Relaxed surfaces of Hf5MnRu4 (P4/mmm)

Miller indices refer to the conventional cell with roughly a = 3.2 Å, c = 16.2 Å. A slab's termination, or an adsorbate's site, needn't be the most stable one. Unless it was free, the lattice is the bulk crystal's, which may come from another functional.

A (001) slab with Hf2Mn beyond the crystal's formula (Hf7Mn2Ru4, net moment 0.4 μB), relaxed in r2SCAN:
13
Lattice="3.211 0 0 0 3.211 0 0 0 34.1504" pbc="T T F"
Hf 0 0 7.567
Mn 1.606 1.606 8.946
Hf 0 0 10.585
Ru 1.606 1.606 12.22
Hf 0 0 13.827
Ru 1.606 1.606 15.457
Hf 0 0 17.075
Ru 1.606 1.606 18.693
Hf 0 0 20.324
Ru 1.606 1.606 21.93
Hf 0 0 23.565
Mn 1.606 1.606 25.205
Hf 0 0 26.583

A (001) slab with Hf6MnRu2 beyond the crystal's formula (Hf11Mn2Ru6, net moment 1.7 μB), relaxed in r2SCAN:
19
Lattice="3.211 0 0 0 3.211 0 0 0 43.9496" pbc="T T F"
Hf 1.606 1.606 7.109
Hf 0 0 9.114
Ru 1.606 1.606 10.735
Hf 0 0 12.374
Mn 1.606 1.606 13.927
Hf 0 0 15.465
Ru 1.606 1.606 17.139
Hf 0 0 18.717
Ru 1.606 1.606 20.361
Hf 0 0 21.975
Ru 1.606 1.606 23.589
Hf 0 0 25.233
Ru 1.606 1.606 26.811
Hf 0 0 28.485
Mn 1.606 1.606 30.023
Hf 0 0 31.576
Ru 1.606 1.606 33.215
Hf 0 0 34.835
Hf 1.606 1.606 36.841

A (001) slab with Hf4Mn beyond the crystal's formula (Hf9Mn2Ru4, net moment 2.3 μB), relaxed in r2SCAN:
15
Lattice="3.211 0 0 0 3.211 0 0 0 37.5115" pbc="T T F"
Hf 1.606 1.606 7.157
Hf 0 0 9.162
Mn 1.606 1.606 10.71
Hf 0 0 12.245
Ru 1.606 1.606 13.914
Hf 0 0 15.496
Ru 1.606 1.606 17.14
Hf 0 0 18.756
Ru 1.606 1.606 20.372
Hf 0 0 22.015
Ru 1.606 1.606 23.598
Hf 0 0 25.267
Mn 1.606 1.606 26.801
Hf 0 0 28.35
Hf 1.606 1.606 30.355

A (001) slab with Hf beyond the crystal's formula (Hf6MnRu4), relaxed in r2SCAN:
11
Lattice="3.211 0 0 0 3.211 0 0 0 31.0882" pbc="T T F"
Hf 0 0 7.563
Ru 1.606 1.606 9.039
Hf 0 0 10.784
Ru 1.606 1.606 12.321
Hf 0 0 14.023
Mn 1.606 1.606 15.544
Hf 0 0 17.066
Ru 1.606 1.606 18.767
Hf 0 0 20.304
Ru 1.606 1.606 22.05
Hf 0 0 23.525

A (001) slab with Hf4MnRu2 beyond the crystal's formula (Hf9Mn2Ru6, net moment 0.6 μB), relaxed in r2SCAN:
17
Lattice="3.211 0 0 0 3.211 0 0 0 40.6576" pbc="T T F"
Hf 0 0 7.555
Ru 1.606 1.606 8.963
Hf 0 0 10.787
Mn 1.606 1.606 12.255
Hf 0 0 13.825
Ru 1.606 1.606 15.489
Hf 0 0 17.073
Ru 1.606 1.606 18.714
Hf 0 0 20.329
Ru 1.606 1.606 21.944
Hf 0 0 23.585
Ru 1.606 1.606 25.168
Hf 0 0 26.833
Mn 1.606 1.606 28.403
Hf 0 0 29.871
Ru 1.606 1.606 31.694
Hf 0 0 33.102

A (001) slab with Hf3Ru2 beyond the crystal's formula (Hf8MnRu6, net moment 0.1 μB), relaxed in r2SCAN:
15
Lattice="3.211 0 0 0 3.211 0 0 0 37.607" pbc="T T F"
Hf 0 0 7.575
Ru 1.606 1.606 9.066
Hf 0 0 10.78
Ru 1.606 1.606 12.362
Hf 0 0 14.025
Ru 1.606 1.606 15.59
Hf 0 0 17.274
Mn 1.606 1.606 18.804
Hf 0 0 20.333
Ru 1.606 1.606 22.017
Hf 0 0 23.582
Ru 1.606 1.606 25.245
Hf 0 0 26.827
Ru 1.606 1.606 28.541
Hf 0 0 30.032
